Relaxed point defects in Ga7Se10 (R32)

Each is one defect in a periodic cell, named by the atoms that it adds and removes. Nearby atoms may have rearranged, and its site needn't be the most stable one. Unless it was free, the lattice is the bulk crystal's, which may come from another functional.

One Ga vacancy (Ga27Se40, charge -1), relaxed in r2SCAN+rVV10:
67
Lattice="-6.6488 -11.5161 0 -13.2977 0 0 0 -7.6774 -11.1287" pbc="T T T"
Se -13.3 -15.355 -11.032
Se -10.697 -17.732 -10.057
Ga -13.114 -17.597 -10.056
Se -16.652 -16.417 -10.055
Se -12.555 -11.912 -10.057
Ga -15.33 -14.388 -10.047
Ga -11.457 -14.07 -10.048
Ga -5.638 -15.354 -9.64
Ga -10.491 -10.462 -9.642
Ga -3.831 -8.726 -9.642
Se -7.039 -17.135 -9.105
Se -14.884 -9.041 -9.103
Se -11.335 -8.358 -9.104
Se -5.423 -13.41 -8.308
Se -8.91 -11.619 -8.314
Se -5.624 -9.519 -8.315
Se -11.111 -14.744 -7.7
Se -14.92 -13.767 -7.691
Se -7.214 -6.05 -7.706
Ga -17.135 -14.416 -6.919
Ga -10.566 -12.501 -6.923
Ga -5.544 -7.642 -6.925
Ga -13.297 -15.367 -6.771
Ga -11.51 -8.923 -6.808
Ga -15.272 -8.607 -6.809
Ga -13.11 -5.504 -6.811
Se -12.59 -11.15 -6.556
Se -3.366 -6.558 -6.562
Se -10.639 -5.33 -6.56
Se -7.836 -15.388 -5.719
Se -16.002 -10.617 -5.73
Se -9.401 -8.553 -5.728
Se -13.299 -7.676 -5.66
Se -6.643 -11.518 -4.991
Ga -6.439 -14.037 -4.47
Se -17.306 -13.861 -4.516
Se -9.989 -12.63 -4.519
Ga -8.931 -10.435 -4.472
Ga -4.566 -10.075 -4.47
Se -5.948 -8.061 -4.518
Ga -6.647 -3.845 -4.325
Ga -12.199 -11.558 -4.182
Ga -3.908 -6.687 -4.189
Ga -10.485 -4.797 -4.183
Se -13.844 -13.152 -3.371
Se -8.282 -5.418 -3.358
Se -4.459 -4.468 -3.372
Se -12.082 -9.672 -2.783
Se -15.631 -7.724 -2.784
Se -12.175 -5.644 -2.782
Ga -6.644 -11.517 -2.448
Se -17.66 -10.835 -2.118
Se -8.372 -9.878 -2.12
Se -0.546 -2.321 -2.121
Ga -10.559 -10.646 -1.271
Ga -17.234 -8.557 -1.271
Ga -12.09 -3.836 -1.271
Se -5.967 -7.252 -0.96
Ga -4.79 -5.121 -1.009
Ga -8.684 -4.796 -1.001
Se -9.951 -2.719 -0.956
Ga -6.455 -1.593 -1.013
Se -4.019 -1.541 -0.962
Se -14.5 -11.49 -0.021
Se -9.408 -6.811 -0.019
Se -15.989 -4.72 -0.01
Se -6.642 -3.835 -0.033

One Ga vacancy (Ga27Se40, charge -3), relaxed in r2SCAN+rVV10:
67
Lattice="-6.6488 -11.5161 0 -13.2977 0 0 0 -7.6774 -11.1287" pbc="T T T"
Se -13.211 -15.294 -11.005
Se -10.642 -17.688 -10.17
Ga -13.098 -17.521 -10.165
Se -16.658 -16.513 -10.156
Ga -15.267 -14.473 -10.148
Se -12.706 -11.908 -10.146
Ga -13.332 -7.644 -9.901
Ga -5.515 -15.4 -9.768
Ga -10.8 -10.392 -9.798
Ga -3.872 -8.592 -9.782
Ga -10.977 -13.656 -9.526
Se -7.195 -16.952 -8.945
Se -14.954 -9.223 -8.945
Se -11.164 -8.222 -8.893
Se -9.209 -11.814 -8.808
Se -5.463 -13.519 -8.375
Se -5.456 -9.542 -8.323
Se -14.945 -13.835 -7.775
Se -7.221 -6.119 -7.816
Se -11.12 -14.736 -7.456
Ga -17.123 -14.444 -6.953
Ga -5.533 -7.625 -6.98
Ga -13.284 -15.425 -6.843
Se -12.695 -11.106 -6.619
Ga -11.512 -9.086 -6.561
Ga -15.297 -8.633 -6.583
Se -3.337 -6.564 -6.586
Ga -13.057 -5.417 -6.577
Se -10.611 -5.352 -6.561
Se -7.808 -15.276 -5.663
Se -9.359 -8.683 -5.668
Se -13.287 -7.634 -5.605
Se -6.674 -11.526 -5.522
Se -16.034 -10.595 -5.506
Se -17.276 -13.845 -4.585
Ga -4.866 -10.21 -4.566
Se -5.999 -8.034 -4.59
Ga -6.421 -13.749 -4.522
Ga -8.781 -10.68 -4.525
Se -9.957 -12.694 -4.449
Ga -12.074 -11.626 -4.37
Ga -6.775 -3.955 -4.4
Ga -3.944 -6.717 -4.22
Ga -10.4 -4.785 -4.131
Se -13.778 -13.178 -3.484
Se -4.505 -4.497 -3.468
Se -8.31 -5.349 -3.196
Se -12.217 -5.644 -2.897
Se -12.15 -9.777 -2.836
Se -15.639 -7.676 -2.792
Se -17.804 -10.868 -2.199
Se -8.274 -9.915 -2.182
Se -0.493 -2.229 -2.173
Ga -10.477 -10.617 -1.438
Ga -17.251 -8.649 -1.397
Ga -12.142 -3.881 -1.362
Ga -6.676 -11.517 -1.227
Ga -6.38 -1.575 -1.177
Ga -4.797 -5.159 -1.133
Se -5.985 -7.299 -1.017
Se -10.042 -2.649 -1.019
Se -3.923 -1.524 -1.02
Se -9.585 -6.748 -0.188
Ga -8.727 -4.568 -0.151
Se -16.024 -4.795 -0.057
Se -6.454 -3.75 -0.027
Se -7.766 -0.055 -0.019

One Ga vacancy (Ga27Se40, charge -2, atomic moments summing to 0.6 μB), relaxed in r2SCAN+rVV10:
67
Lattice="-6.6488 -11.5161 0 -13.2977 0 0 0 -7.6774 -11.1287" pbc="T T T"
Se -13.195 -15.278 -10.986
Se -10.619 -17.686 -10.173
Ga -13.071 -17.515 -10.168
Se -16.646 -16.525 -10.162
Ga -15.275 -14.477 -10.15
Se -12.733 -11.868 -10.142
Ga -13.327 -7.644 -9.9
Ga -5.498 -15.408 -9.773
Ga -10.804 -10.373 -9.807
Ga -3.86 -8.594 -9.788
Ga -11.026 -13.604 -9.541
Se -7.188 -16.948 -8.944
Se -14.95 -9.222 -8.946
Se -11.157 -8.215 -8.885
Se -9.223 -11.817 -8.82
Se -5.479 -13.544 -8.35
Se -5.46 -9.534 -8.338
Se -14.948 -13.83 -7.778
Se -7.199 -6.098 -7.821
Se -11.134 -14.661 -7.436
Ga -5.53 -7.624 -6.981
Ga -17.116 -14.457 -6.948
Ga -13.31 -15.418 -6.824
Se -12.711 -11.129 -6.622
Ga -11.521 -9.102 -6.568
Ga -15.309 -8.617 -6.592
Se -3.344 -6.545 -6.589
Ga -13.03 -5.445 -6.6
Se -10.591 -5.368 -6.557
Se -9.378 -8.696 -5.655
Se -13.29 -7.65 -5.606
Se -6.67 -11.538 -5.541
Se -16.059 -10.592 -5.543
Se -1.118 -3.846 -5.546
Se -17.257 -13.851 -4.579
Ga -4.875 -10.203 -4.567
Se -6.009 -8.032 -4.597
Ga -6.396 -13.736 -4.513
Se -9.968 -12.725 -4.474
Ga -8.778 -10.702 -4.545
Ga -12.089 -11.648 -4.373
Ga -6.766 -3.95 -4.373
Ga -3.952 -6.717 -4.222
Ga -10.386 -4.787 -4.137
Se -13.789 -13.178 -3.467
Se -4.502 -4.498 -3.46
Se -8.306 -5.355 -3.187
Se -12.19 -5.66 -2.864
Se -12.148 -9.793 -2.841
Se -15.643 -7.683 -2.803
Se -17.801 -10.871 -2.21
Se -8.275 -9.936 -2.206
Se -0.499 -2.225 -2.177
Ga -10.467 -10.623 -1.436
Ga -17.252 -8.654 -1.401
Ga -12.15 -3.853 -1.357
Ga -6.668 -11.515 -1.225
Ga -6.364 -1.582 -1.166
Ga -4.804 -5.173 -1.13
Se -5.993 -7.311 -1.016
Se -10.046 -2.626 -1.027
Se -3.91 -1.531 -1.029
Se -9.65 -6.699 -0.218
Ga -8.727 -4.534 -0.171
Se -16.034 -4.799 -0.055
Se -6.449 -3.753 -0.015
Se -7.748 -0.038 -0.027

One Se vacancy (Ga28Se39, charge +2), relaxed in r2SCAN+rVV10:
67
Lattice="-6.6488 -11.5161 0 -13.2977 0 0 0 -7.6774 -11.1287" pbc="T T T"
Se -13.277 -15.282 -11.123
Se -9.376 -14.397 -11.066
Se -16.599 -16.534 -10.152
Se -10.428 -17.691 -10.13
Ga -15.382 -14.426 -10.082
Ga -11.456 -13.889 -10.112
Se -12.659 -11.797 -10.141
Ga -13.321 -7.679 -9.911
Ga -5.503 -15.457 -9.743
Ga -10.596 -10.503 -9.733
Ga -3.848 -8.643 -9.716
Ga -12.612 -16.96 -9.64
Se -7.173 -17.001 -8.931
Se -14.95 -9.253 -8.906
Se -11.133 -8.286 -8.945
Se -5.671 -9.421 -8.49
Se -5.484 -13.54 -8.392
Se -9.002 -11.505 -8.329
Se -11.189 -14.71 -7.775
Se -14.973 -13.753 -7.757
Se -7.225 -6.061 -7.769
Ga -17.166 -14.432 -6.946
Ga -10.609 -12.472 -6.935
Ga -5.522 -7.665 -6.93
Ga -13.373 -15.306 -6.782
Se -12.652 -11.134 -6.566
Ga -11.496 -8.96 -6.607
Ga -15.337 -8.586 -6.565
Se -3.38 -6.521 -6.57
Ga -13.082 -5.443 -6.586
Se -10.629 -5.352 -6.564
Se -7.825 -15.349 -5.574
Se -6.666 -11.509 -5.562
Se -16.113 -10.608 -5.632
Se -13.306 -7.668 -5.573
Se -9.469 -8.556 -5.474
Se -17.285 -13.832 -4.574
Ga -6.439 -13.737 -4.558
Se -10.029 -12.658 -4.555
Ga -8.694 -10.587 -4.556
Se -6.013 -8.039 -4.574
Ga -4.861 -10.214 -4.53
Ga -6.728 -3.908 -4.354
Ga -12.176 -11.522 -4.208
Ga -3.96 -6.717 -4.196
Ga -10.524 -4.752 -4.188
Se -13.865 -13.145 -3.378
Se -8.334 -5.437 -3.358
Se -4.534 -4.475 -3.368
Se -15.647 -7.671 -2.794
Se -12.141 -5.642 -2.744
Se -12.33 -9.794 -2.622
Se -17.788 -10.903 -2.197
Se -8.302 -9.932 -2.207
Se -0.524 -2.191 -2.215
Ga -5.947 -2.25 -1.508
Ga -10.492 -10.568 -1.414
Ga -17.237 -8.689 -1.397
Ga -12.147 -3.724 -1.396
Ga -6.671 -11.517 -1.229
Se -5.996 -7.382 -1.005
Ga -4.786 -5.293 -1.025
Ga -8.731 -4.747 -1.041
Se -9.947 -2.641 -0.967
Se -3.763 -1.517 -1.006
Se -16.006 -4.772 -0.065
Se -6.619 -3.908 -0.006

One Se vacancy (Ga28Se39, charge -2), relaxed in r2SCAN+rVV10:
67
Lattice="-6.6488 -11.5161 0 -13.2977 0 0 0 -7.6774 -11.1287" pbc="T T T"
Se -2.744 -12.419 -11.117
Se -6.597 -11.632 -11.08
Ga -13.36 -17.862 -10.467
Se -16.573 -16.509 -10.163
Se -10.607 -17.641 -10.149
Ga -15.249 -14.414 -10.129
Ga -11.492 -14.034 -10.119
Se -12.596 -11.824 -10.121
Ga -13.311 -7.681 -9.903
Ga -5.459 -15.424 -9.767
Ga -3.865 -8.522 -9.811
Ga -10.563 -10.528 -9.735
Se -7.135 -16.98 -8.94
Se -14.958 -9.22 -8.932
Se -11.108 -8.297 -8.944
Se -5.437 -13.547 -8.355
Se -5.526 -9.443 -8.39
Se -8.974 -11.501 -8.31
Se -11.122 -14.704 -7.772
Se -14.892 -13.806 -7.75
Se -7.218 -6.019 -7.752
Ga -17.08 -14.442 -6.957
Ga -5.582 -7.554 -6.992
Ga -10.599 -12.502 -6.938
Ga -13.281 -15.421 -6.783
Se -12.617 -11.132 -6.558
Ga -11.476 -8.987 -6.596
Ga -15.362 -8.561 -6.616
Se -3.364 -6.497 -6.566
Ga -13.025 -5.439 -6.602
Se -10.582 -5.361 -6.546
Se -7.77 -15.352 -5.575
Se -16.063 -10.571 -5.589
Se -13.298 -7.665 -5.61
Se -6.644 -11.523 -5.526
Se -9.407 -8.599 -5.53
Se -17.247 -13.827 -4.578
Se -10.006 -12.682 -4.561
Se -5.986 -8.036 -4.58
Ga -6.388 -13.751 -4.527
Ga -8.704 -10.618 -4.516
Ga -4.84 -10.18 -4.543
Ga -6.631 -3.791 -4.355
Ga -3.954 -6.687 -4.193
Ga -10.434 -4.747 -4.165
Ga -12.227 -11.637 -4.146
Se -13.869 -13.176 -3.418
Se -8.245 -5.38 -3.362
Se -4.469 -4.485 -3.362
Se -12.163 -9.745 -2.751
Se -15.623 -7.681 -2.816
Se -12.102 -5.645 -2.786
Se -17.768 -10.892 -2.201
Se -8.303 -9.975 -2.191
Se -0.495 -2.217 -2.191
Ga -17.209 -8.663 -1.4
Ga -12.108 -3.773 -1.367
Ga -10.507 -10.664 -1.324
Ga -6.66 -11.519 -1.228
Se -5.94 -7.362 -1.013
Ga -4.833 -5.15 -1.007
Ga -8.594 -4.765 -0.984
Se -9.925 -2.677 -0.968
Se -4.04 -1.535 -0.984
Ga -6.826 -1.321 -0.672
Se -13.255 -7.557 -0.036
Se -9.416 -6.763 -0.027

One Se vacancy (Ga28Se39, charge -4), loosely relaxed in r2SCAN+rVV10:
67
Lattice="-6.6488 -11.5161 0 -13.2977 0 0 0 -7.6774 -11.1287" pbc="T T T"
Se -13.243 -15.402 -11.106
Se -9.386 -14.44 -11.1
Se -7.81 -7.72 -11.104
Ga -15.606 -14.638 -10.531
Se -12.655 -11.883 -10.18
Se -10.642 -17.736 -10.102
Ga -13.076 -17.595 -10.091
Ga -11.501 -13.998 -10.118
Ga -10.761 -10.019 -9.911
Se -17.111 -17.471 -9.802
Ga -3.769 -8.68 -9.689
Ga -5.601 -15.786 -9.646
Ga -12.092 -7.847 -9.439
Se -14.909 -9.249 -8.921
Se -7.263 -17.291 -8.802
Se -5.468 -13.74 -8.462
Se -9.173 -11.258 -8.492
Se -5.544 -9.519 -8.364
Se -15.032 -13.979 -7.988
Se -11.151 -14.621 -7.755
Se -7.179 -6.05 -7.74
Ga -10.676 -12.307 -7.057
Ga -17.137 -14.569 -7.009
Ga -13.347 -15.304 -6.853
Ga -11.666 -8.726 -6.946
Ga -5.563 -7.666 -6.926
Se -12.724 -11.079 -6.569
Ga -15.362 -8.62 -6.645
Se -3.419 -6.546 -6.559
Ga -13.191 -5.491 -6.52
Se -10.703 -5.454 -6.496
Se -16.139 -10.609 -5.61
Se -9.535 -8.594 -5.6
Se -7.818 -15.278 -5.519
Se -6.644 -11.486 -5.476
Se -13.433 -7.68 -5.459
Se -10.018 -12.62 -4.668
Se -17.252 -13.884 -4.645
Ga -6.402 -13.704 -4.474
Ga -8.723 -10.534 -4.503
Se -6.022 -8.059 -4.548
Ga -4.821 -10.195 -4.404
Ga -6.691 -3.835 -4.39
Ga -12.176 -11.526 -4.248
Ga -3.969 -6.746 -4.168
Ga -10.51 -4.794 -4.166
Se -13.802 -13.148 -3.383
Se -8.283 -5.445 -3.413
Se -4.543 -4.511 -3.405
Se -15.605 -7.689 -2.854
Se -12.164 -5.701 -2.78
Se -12.132 -9.734 -2.734
Se -17.655 -10.746 -2.114
Se -8.244 -10.056 -2.102
Se -0.416 -2.122 -2.122
Ga -10.45 -10.631 -1.353
Ga -12.168 -3.815 -1.379
Se -9.969 -2.762 -1.221
Ga -8.719 -4.785 -1.054
Ga -16.919 -8.55 -0.976
Ga -4.822 -5.171 -1.003
Ga -6.408 -1.632 -1.029
Se -3.971 -1.548 -0.984
Se -5.841 -7.404 -0.905
Ga -6.37 -11.53 -0.827
Se -2.723 -4.67 -0.095
Se -6.67 -3.868 -0.058

One Se vacancy (Ga28Se39, charge +1, atomic moments summing to 0.6 μB), loosely relaxed in r2SCAN+rVV10:
67
Lattice="-6.6488 -11.5161 0 -13.2977 0 0 0 -7.6774 -11.1287" pbc="T T T"
Se -9.399 -14.395 -11.117
Se -6.618 -11.527 -11.123
Se -10.403 -17.649 -10.113
Se -16.602 -16.541 -10.149
Ga -15.379 -14.432 -10.097
Ga -11.466 -13.886 -10.137
Se -12.667 -11.793 -10.147
Ga -13.334 -7.703 -9.905
Ga -5.505 -15.477 -9.732
Ga -10.594 -10.515 -9.738
Ga -3.826 -8.603 -9.696
Ga -12.56 -16.898 -9.591
Se -11.132 -8.295 -8.954
Se -7.164 -17.022 -8.908
Se -14.934 -9.258 -8.86
Se -5.628 -9.43 -8.46
Se -5.486 -13.555 -8.388
Se -9.011 -11.557 -8.348
Se -11.211 -14.725 -7.796
Se -14.973 -13.761 -7.771
Se -7.221 -6.085 -7.784
Ga -17.16 -14.441 -6.949
Ga -10.625 -12.482 -6.929
Ga -5.513 -7.675 -6.911
Ga -13.396 -15.335 -6.795
Se -12.659 -11.133 -6.58
Ga -11.5 -8.97 -6.611
Se -3.377 -6.52 -6.579
Ga -13.075 -5.458 -6.567
Se -10.622 -5.36 -6.55
Ga -15.341 -8.574 -6.539
Se -7.828 -15.36 -5.576
Se -6.676 -11.525 -5.559
Se -16.113 -10.593 -5.595
Se -9.429 -8.586 -5.55
Se -13.295 -7.674 -5.548
Se -17.286 -13.833 -4.58
Ga -6.437 -13.749 -4.558
Se -10.048 -12.669 -4.553
Ga -8.707 -10.6 -4.552
Se -6.03 -8.052 -4.565
Ga -4.88 -10.213 -4.523
Ga -6.766 -3.835 -4.378
Ga -12.224 -11.548 -4.206
Ga -3.985 -6.656 -4.174
Ga -10.517 -4.751 -4.174
Se -13.954 -13.098 -3.432
Se -8.326 -5.406 -3.36
Se -4.595 -4.382 -3.285
Se -15.664 -7.666 -2.78
Se -12.162 -5.624 -2.754
Se -12.274 -9.763 -2.671
Se -17.807 -10.911 -2.19
Se -8.304 -9.909 -2.225
Se -0.523 -2.19 -2.221
Ga -5.734 -2.458 -1.777
Ga -10.493 -10.573 -1.394
Ga -17.249 -8.696 -1.398
Ga -12.138 -3.71 -1.398
Ga -6.705 -11.508 -1.23
Se -6.017 -7.414 -0.982
Ga -4.846 -5.301 -0.952
Ga -8.672 -4.723 -1.02
Se -9.944 -2.639 -0.968
Se -3.682 -1.449 -0.929
Se -16.03 -4.781 -0.055
Se -13.281 -7.616 -0.006

One Se vacancy (Ga28Se39, charge -1, atomic moments summing to 0.7 μB), relaxed in r2SCAN+rVV10:
67
Lattice="-6.6488 -11.5161 0 -13.2977 0 0 0 -7.6774 -11.1287" pbc="T T T"
Se -13.282 -15.385 -11.127
Se -9.391 -14.42 -11.122
Ga -13.189 -17.931 -10.383
Se -16.622 -16.517 -10.17
Se -10.604 -17.665 -10.147
Ga -15.282 -14.449 -10.135
Ga -11.505 -14.089 -10.121
Se -12.636 -11.895 -10.138
Ga -13.291 -7.682 -9.905
Ga -5.496 -15.408 -9.766
Ga -3.793 -8.564 -9.781
Ga -10.605 -10.579 -9.726
Se -7.15 -16.989 -8.943
Se -14.915 -9.239 -8.916
Se -11.113 -8.337 -8.939
Se -5.461 -13.535 -8.356
Se -5.503 -9.458 -8.41
Se -8.994 -11.525 -8.312
Se -11.145 -14.722 -7.756
Se -14.921 -13.808 -7.77
Se -7.205 -6.055 -7.82
Ga -17.107 -14.441 -6.959
Ga -5.562 -7.577 -6.994
Ga -10.611 -12.514 -6.926
Ga -13.319 -15.415 -6.802
Ga -11.485 -9.004 -6.59
Ga -15.351 -8.562 -6.598
Se -3.362 -6.501 -6.578
Ga -13.038 -5.445 -6.6
Se -10.595 -5.362 -6.557
Se -12.637 -11.153 -6.538
Se -7.778 -15.353 -5.572
Se -16.077 -10.572 -5.598
Se -13.293 -7.67 -5.596
Se -6.653 -11.516 -5.539
Se -9.425 -8.59 -5.517
Se -17.251 -13.828 -4.578
Se -5.999 -8.024 -4.599
Ga -6.396 -13.743 -4.537
Se -10.005 -12.682 -4.548
Ga -8.704 -10.612 -4.53
Ga -4.851 -10.176 -4.548
Ga -6.669 -3.792 -4.338
Ga -3.965 -6.673 -4.203
Ga -10.46 -4.749 -4.173
Ga -12.209 -11.615 -4.142
Se -4.489 -4.462 -3.383
Se -13.847 -13.145 -3.331
Se -8.275 -5.38 -3.348
Se -15.643 -7.657 -2.814
Se -12.112 -5.654 -2.777
Se -12.152 -9.741 -2.717
Se -17.771 -10.856 -2.203
Se -8.265 -9.948 -2.204
Se -0.502 -2.206 -2.197
Ga -10.438 -10.632 -1.352
Ga -17.251 -8.616 -1.406
Ga -12.137 -3.776 -1.371
Ga -6.642 -11.516 -1.23
Se -5.978 -7.286 -1.004
Ga -4.844 -5.091 -1.012
Ga -8.629 -4.731 -0.988
Se -9.966 -2.663 -0.952
Se -3.956 -1.525 -0.989
Ga -6.552 -1.248 -0.753
Se -16.026 -4.757 -0.009
Se -6.625 -3.803 -0.001

One Se vacancy (Ga28Se39, charge -3, atomic moments summing to 0.7 μB), loosely relaxed in r2SCAN+rVV10:
67
Lattice="-6.6488 -11.5161 0 -13.2977 0 0 0 -7.6774 -11.1287" pbc="T T T"
Se -13.235 -15.391 -11.117
Se -9.388 -14.375 -11.055
Ga -15.606 -14.636 -10.523
Se -12.762 -11.899 -10.17
Se -10.603 -17.707 -10.112
Ga -13.043 -17.58 -10.096
Ga -11.521 -13.997 -10.097
Se -17.131 -17.507 -9.836
Ga -10.986 -10.109 -9.777
Ga -5.566 -15.781 -9.666
Ga -3.731 -8.65 -9.708
Ga -12.309 -7.777 -9.629
Se -14.866 -9.243 -8.931
Se -7.219 -17.343 -8.825
Se -9.265 -11.216 -8.485
Se -5.48 -13.768 -8.436
Se -5.494 -9.501 -8.382
Se -15.029 -13.982 -7.98
Se -7.162 -6.055 -7.752
Se -11.163 -14.649 -7.746
Ga -17.123 -14.574 -6.992
Ga -10.692 -12.361 -7.021
Ga -11.582 -8.85 -6.917
Ga -5.529 -7.65 -6.939
Ga -13.366 -15.323 -6.831
Se -12.739 -11.129 -6.551
Ga -15.347 -8.626 -6.647
Se -3.379 -6.542 -6.552
Ga -13.135 -5.526 -6.517
Se -10.662 -5.465 -6.478
Se -16.124 -10.617 -5.632
Se -9.481 -8.612 -5.607
Se -7.8 -15.33 -5.539
Se -6.634 -11.507 -5.52
Se -13.365 -7.735 -5.506
Se -10.007 -12.64 -4.653
Se -17.248 -13.877 -4.623
Se -6.014 -8.049 -4.567
Ga -6.396 -13.725 -4.515
Ga -8.691 -10.568 -4.526
Ga -4.821 -10.19 -4.457
Ga -6.695 -3.834 -4.365
Ga -12.168 -11.534 -4.221
Ga -3.955 -6.746 -4.163
Ga -10.507 -4.783 -4.146
Se -13.801 -13.141 -3.365
Se -4.54 -4.512 -3.394
Se -8.302 -5.382 -3.314
Se -15.587 -7.7 -2.858
Se -12.08 -9.706 -2.754
Se -12.161 -5.69 -2.758
Se -17.651 -10.75 -2.168
Se -0.47 -2.135 -2.169
Se -8.22 -10.027 -2.131
Ga -10.429 -10.623 -1.355
Ga -12.211 -3.799 -1.373
Se -10.062 -2.662 -1.052
Ga -6.396 -11.524 -1.014
Ga -16.913 -8.55 -0.979
Ga -4.845 -5.163 -0.998
Ga -8.749 -4.685 -0.964
Ga -6.377 -1.618 -1.02
Se -3.939 -1.536 -0.993
Se -5.843 -7.404 -0.909
Se -2.754 -4.667 -0.064
Se -14.424 -11.519 -0.011
Se -6.663 -3.831 -0.013

One Se vacancy (Ga28Se39, charge -5, atomic moments summing to 0.7 μB), loosely relaxed in r2SCAN+rVV10:
67
Lattice="-6.6488 -11.5161 0 -13.2977 0 0 0 -7.6774 -11.1287" pbc="T T T"
Se -13.224 -15.385 -11.103
Se -9.372 -14.462 -11.116
Ga -15.578 -14.582 -10.553
Se -10.671 -17.75 -10.114
Ga -13.093 -17.582 -10.104
Ga -11.472 -14.002 -10.1
Se -12.604 -11.881 -10.139
Se -17.167 -17.437 -9.83
Ga -10.604 -10.01 -9.764
Ga -3.849 -8.697 -9.688
Ga -5.628 -15.761 -9.635
Ga -12.12 -7.91 -9.474
Se -14.984 -9.229 -8.977
Se -7.442 -17.054 -8.829
Se -5.428 -13.696 -8.452
Se -9.038 -11.47 -8.442
Se -5.648 -9.507 -8.365
Se -15.009 -13.955 -7.965
Se -7.202 -6.05 -7.753
Se -11.138 -14.672 -7.748
Ga -17.12 -14.551 -7
Ga -10.639 -12.363 -7.031
Ga -11.581 -8.784 -7.012
Ga -13.345 -15.309 -6.857
Ga -5.599 -7.669 -6.913
Ga -15.36 -8.619 -6.695
Se -12.704 -11.153 -6.579
Ga -13.247 -5.476 -6.594
Se -3.446 -6.563 -6.549
Se -10.737 -5.432 -6.504
Se -16.135 -10.591 -5.616
Se -9.425 -8.592 -5.624
Se -6.638 -11.509 -5.459
Se -13.426 -7.681 -5.543
Se -1.17 -3.78 -5.462
Se -17.248 -13.882 -4.626
Se -10.009 -12.631 -4.629
Ga -8.719 -10.529 -4.512
Se -6.028 -8.065 -4.526
Ga -6.397 -13.718 -4.443
Ga -4.818 -10.204 -4.405
Ga -6.69 -3.858 -4.399
Ga -12.171 -11.539 -4.262
Ga -3.967 -6.774 -4.154
Ga -10.53 -4.795 -4.169
Se -13.807 -13.163 -3.404
Se -8.297 -5.453 -3.426
Se -4.546 -4.526 -3.411
Se -12.157 -9.731 -2.766
Se -15.597 -7.684 -2.822
Se -12.154 -5.695 -2.752
Se -17.646 -10.759 -2.138
Se -8.294 -10.037 -2.131
Se -0.388 -2.117 -2.096
Ga -10.474 -10.625 -1.371
Ga -12.135 -3.805 -1.335
Se -9.94 -2.774 -1.173
Ga -8.716 -4.798 -1.052
Ga -6.43 -1.633 -1.057
Ga -4.804 -5.156 -1.001
Se -4.006 -1.54 -0.998
Ga -16.92 -8.541 -0.937
Se -5.835 -7.371 -0.896
Ga -6.379 -11.481 -0.813
Se -2.71 -4.612 -0.104
Se -6.664 -3.861 -0.067
Se -7.817 -0.031 -0.001

One interstitial Ga atom (Ga29Se40, charge +1), relaxed in r2SCAN+rVV10:
69
Lattice="-6.6488 -11.5161 0 -13.2977 0 0 0 -7.6774 -11.1287" pbc="T T T"
Se -13.235 -15.346 -11.092
Se -9.348 -14.379 -11.095
Se -15.981 -12.399 -11.12
Se -10.564 -17.682 -10.126
Ga -13.014 -17.583 -10.092
Se -16.585 -16.482 -10.129
Ga -15.286 -14.408 -10.099
Ga -11.458 -14.021 -10.069
Se -12.58 -11.85 -10.127
Ga -13.243 -7.654 -9.896
Ga -5.467 -15.385 -9.759
Ga -10.526 -10.517 -9.744
Ga -3.777 -8.608 -9.721
Se -7.131 -16.963 -8.957
Se -11.054 -8.286 -8.954
Se -14.867 -9.222 -8.922
Se -5.434 -13.499 -8.366
Se -8.909 -11.493 -8.353
Se -5.437 -9.495 -8.327
Se -11.063 -14.713 -7.753
Se -14.861 -13.768 -7.756
Se -7.127 -6.033 -7.76
Ga -17.07 -14.378 -6.972
Ga -10.513 -12.485 -6.963
Ga -5.463 -7.601 -6.942
Ga -13.242 -15.353 -6.797
Se -12.565 -11.144 -6.579
Ga -11.454 -8.971 -6.64
Ga -15.287 -8.565 -6.589
Se -3.287 -6.494 -6.561
Ga -13.008 -5.408 -6.624
Se -10.557 -5.306 -6.573
Se -7.747 -15.332 -5.573
Se -15.983 -10.558 -5.55
Se -9.345 -8.598 -5.601
Se -13.222 -7.641 -5.609
Se -6.582 -11.477 -5.546
Se -17.215 -13.752 -4.59
Ga -6.368 -13.712 -4.557
Se -9.937 -12.667 -4.574
Se -5.927 -8.001 -4.559
Ga -8.621 -10.614 -4.543
Ga -4.773 -10.157 -4.526
Ga -6.556 -3.799 -4.355
Ga -12.123 -11.594 -4.217
Ga -3.867 -6.674 -4.183
Ga -10.442 -4.635 -4.224
Se -13.777 -13.143 -3.371
Se -8.255 -5.326 -3.378
Se -4.405 -4.454 -3.378
Ga -10.064 -7.683 -2.861
Se -12.14 -5.569 -2.854
Se -12.091 -9.736 -2.753
Se -15.558 -7.643 -2.777
Se -17.703 -10.855 -2.194
Se -8.242 -9.976 -2.176
Se -0.479 -2.18 -2.211
Ga -17.164 -8.63 -1.384
Ga -12.124 -3.734 -1.362
Ga -10.422 -10.671 -1.341
Ga -6.544 -11.532 -1.208
Se -5.915 -7.294 -1.015
Ga -4.759 -5.136 -1.037
Ga -8.626 -4.699 -1.015
Se -9.945 -2.648 -0.996
Ga -6.36 -1.602 -1.024
Se -3.905 -1.555 -0.978
Se -14.396 -11.497 -0.022
Se -6.581 -3.825 -0.024
